Relaxed crystal structures

BaMg3AgIn (P-6m2), relaxed in r2SCAN:
{"group": "P-6m2", "cell": {"a": 6.268, "c": 4.76}, "sites": [["Ba", "1a", 0, 0, 0], ["Ag", "1c", "1/3", "2/3", 0], ["In", "1e", "2/3", "1/3", 0], ["Mg", "3k", 0.4973, 0.5027, 0.5]]}

KAu2In3 (P6/mmm), relaxed in PBEsol:
{"group": "P6/mmm", "cell": {"a": 6.25, "c": 4.422}, "sites": [["K", "1a", 0, 0, 0], ["Au", "2c", "1/3", "2/3", 0], ["In", "3g", 0.5, 0, 0.5]]}

Mg2AgIn (P4/mmm), relaxed in r2SCAN:
{"group": "P4/mmm", "cell": {"a": 3.237, "c": 15.6}, "sites": [["Mg", "1c", 0.5, 0.5, 0], ["Ag", "2g", 0, 0, 0.1076], ["Mg", "2h", 0.5, 0.5, 0.2188], ["In", "2g", 0, 0, 0.3601], ["Mg", "1d", 0.5, 0.5, 0.5]]}

Mg2AuIn (P4/mmm), relaxed in r2SCAN:
{"group": "P4/mmm", "cell": {"a": 3.236, "c": 15.409}, "sites": [["Mg", "1c", 0.5, 0.5, 0], ["Au", "2g", 0, 0, 0.1076], ["Mg", "2h", 0.5, 0.5, 0.2136], ["In", "2g", 0, 0, 0.3592], ["Mg", "1d", 0.5, 0.5, 0.5]]}

ScMg4Ag3In2 (P4/mmm), relaxed in r2SCAN:
{"group": "P4/mmm", "cell": {"a": 3.328, "c": 17.784}, "sites": [["Sc", "1c", 0.5, 0.5, 0], ["In", "2g", 0, 0, 0.1149], ["Mg", "2h", 0.5, 0.5, 0.2268], ["Ag", "2g", 0, 0, 0.3169], ["Mg", "2h", 0.5, 0.5, 0.4084], ["Ag", "1b", 0, 0, 0.5]]}

Mg5ZrAg4In2 (P4/mmm), relaxed in r2SCAN:
{"group": "P4/mmm", "cell": {"a": 3.282, "c": 21.525}, "sites": [["Zr", "1c", 0.5, 0.5, 0], ["In", "2g", 0, 0, 0.0971], ["Mg", "2h", 0.5, 0.5, 0.1921], ["Ag", "2g", 0, 0, 0.2676], ["Mg", "2h", 0.5, 0.5, 0.3451], ["Ag", "2g", 0, 0, 0.4224], ["Mg", "1d", 0.5, 0.5, 0.5]]}

Mg2CuIn (P4/mmm), relaxed in PBEsol:
{"group": "P4/mmm", "cell": {"a": 3.144, "c": 15.145}, "sites": [["Mg", "1c", 0.5, 0.5, 0], ["Cu", "2g", 0, 0, 0.098], ["Mg", "2h", 0.5, 0.5, 0.2028], ["In", "2g", 0, 0, 0.3529], ["Mg", "1d", 0.5, 0.5, 0.5]]}

Mg8Ag3In3 (P4/mmm), relaxed in PBEsol:
{"group": "P4/mmm", "cell": {"a": 3.248, "c": 27.292}, "sites": [["Ag", "1a", 0, 0, 0], ["Mg", "2h", 0.5, 0.5, 0.0605], ["Ag", "2g", 0, 0, 0.1209], ["Mg", "2h", 0.5, 0.5, 0.1822], ["In", "2g", 0, 0, 0.2612], ["Mg", "2h", 0.5, 0.5, 0.3397], ["Mg", "2g", 0, 0, 0.4211], ["In", "1d", 0.5, 0.5, 0.5]]}

Mg8CuAg2In3 (P4/mmm), relaxed in r2SCAN:
{"group": "P4/mmm", "cell": {"a": 3.21, "c": 27.669}, "sites": [["Cu", "1a", 0, 0, 0], ["Mg", "2h", 0.5, 0.5, 0.0545], ["Ag", "2g", 0, 0, 0.116], ["Mg", "2h", 0.5, 0.5, 0.1786], ["In", "2g", 0, 0, 0.2587], ["Mg", "2h", 0.5, 0.5, 0.3383], ["Mg", "2g", 0, 0, 0.4199], ["In", "1d", 0.5, 0.5, 0.5]]}

Mg6CuAg2In2Al (P4/mmm), relaxed in r2SCAN:
{"group": "P4/mmm", "cell": {"a": 3.132, "c": 23.599}, "sites": [["Cu", "1a", 0, 0, 0], ["Mg", "2h", 0.5, 0.5, 0.066], ["Ag", "2g", 0, 0, 0.1429], ["Mg", "2h", 0.5, 0.5, 0.2206], ["In", "2g", 0, 0, 0.3177], ["Mg", "2h", 0.5, 0.5, 0.4147], ["Al", "1b", 0, 0, 0.5]]}

Mg8Cu2AgIn3 (P4/mmm), relaxed in r2SCAN:
{"group": "P4/mmm", "cell": {"a": 3.201, "c": 27.171}, "sites": [["Ag", "1a", 0, 0, 0], ["Mg", "2h", 0.5, 0.5, 0.0631], ["Cu", "2g", 0, 0, 0.1175], ["Mg", "2h", 0.5, 0.5, 0.174], ["In", "2g", 0, 0, 0.2553], ["Mg", "2h", 0.5, 0.5, 0.3359], ["Mg", "2g", 0, 0, 0.4189], ["In", "1d", 0.5, 0.5, 0.5]]}

Mg8Cu2AgIn3 (P4/mmm), relaxed in r2SCAN:
{"group": "P4/mmm", "cell": {"a": 4.507, "c": 27.225}, "sites": [["Ag", "1a", 0, 0, 0], ["Ag", "1c", 0.5, 0.5, 0], ["Mg", "4i", 0, 0.5, 0.0635], ["Cu", "2g", 0, 0, 0.1191], ["Cu", "2h", 0.5, 0.5, 0.1177], ["Mg", "4i", 0, 0.5, 0.175], ["In", "2g", 0, 0, 0.2558], ["In", "2h", 0.5, 0.5, 0.2575], ["Mg", "4i", 0, 0.5, 0.3377], ["In", "2g", 0, 0, 0.4178], ["Mg", "2h", 0.5, 0.5, 0.4194], ["Mg", "2e", 0, 0.5, 0.5]]}

Mg8Cu2AgIn3 (Cmmm), relaxed in r2SCAN:
{"group": "Cmmm", "cell": {"a": 5.508, "b": 9.229, "c": 11.352}, "sites": [["In", "2b", 0.5, 0, 0], ["Cu", "4e", 0.25, 0.25, 0], ["Ag", "2c", 0.5, 0, 0.5], ["In", "4f", 0.25, 0.25, 0.5], ["Mg", "4k", 0, 0, 0.1217], ["Mg", "4k", 0, 0, 0.3676], ["Mg", "8n", 0, 0.3259, 0.232]]}
